Computed properties of RuRh3Ga4 (P4/mmm)

This crystal was built from RuRh3Al4 (P4/mmm; itself a constructed crystal) by replacing Al by Ga.

The geometry is from r2SCAN (our DFT code, 500 eV cutoff) under symmetry constraints. Values from the hybrid HSE06 (our DFT code) and PBEsol (our DFT code) follow a separate relaxation.

Computing times, on virtual CPUs of a shared AMD EPYC server
Method | k-points | One run
r2SCAN (our DFT code) | 13×13×3 | 45 s on 1 CPU
PBEsol (our DFT code) | 13×13×3 | 26 s on 1 CPU
revTPSS (VASP) | 13×13×3 | not given
rMS-RPBEl (VASP) | 13×13×3 | not given
HSE06 (our DFT code) | 11×11×3 | 39 s on 6 CPUs
HSE12 (our DFT code) | 11×11×3 | 50 s on 6 CPUs
One run is the wall time to compute the 8-atom cell from scratch, at fixed geometry with those k-points, plus any analysis of its bands, orbitals and charges, which differs between methods.

The resistivity is only the part that phonons cause in a perfect, ordered crystal, by the Boltzmann equation with harmonic phonons and no thermal expansion. In tests, half of 74 compounds measured 1.1 to 2 times r2SCAN's value, or 1.2 to 2.1 times PBEsol's, in part from their defects. A quarter measured more, carbides often several times as much, and a few about a third less than was computed. The mean over directions is the inverse of the mean conductivity, and is near a polycrystal's value. HSE06 tends to make a metal's bands too wide and its moments too large, so a GGA is often nearer to measurement. The density of states is a broadened average over interpolated bands, and can be 20% or more from the value at the Fermi level itself.

Formation energy (eV/atom): r2SCAN gives −0.659, HSE06 gives −0.853, PBEsol gives −0.636
Volume per atom (Å³): r2SCAN gives 13.50, HSE06 gives 13.44, PBEsol gives 13.39
Resistivity from phonons at 300 K (mean over directions), in μΩ cm: r2SCAN gives 10.14, PBEsol gives 11.06
Bulk modulus (GPa): PBEsol gives 215
Density of states at E_F (states/eV per atom): r2SCAN gives 0.24, HSE06 gives 0.16, PBEsol gives 0.26

It has no band gap in r2SCAN, and the states at the Fermi level are mainly Rh d and Ru d. It has none in HSE06 or HSE12 either.

At 0 K, r2SCAN finds no imaginary vibration in a supercell of 256 atoms.

The crystal is tetragonal (P4/mmm). Its primitive cell in extended XYZ format, in Å:
8
Lattice="3.0053 0 0 0 3.0053 0 0 0 11.955" pbc="T T T"
Ga 1.503 1.503 1.438
Ga 1.503 1.503 10.517
Ga 1.503 1.503 4.463
Ga 1.503 1.503 7.492
Ru 0 0 0
Rh 0 0 5.978
Rh 0 0 3.008
Rh 0 0 8.947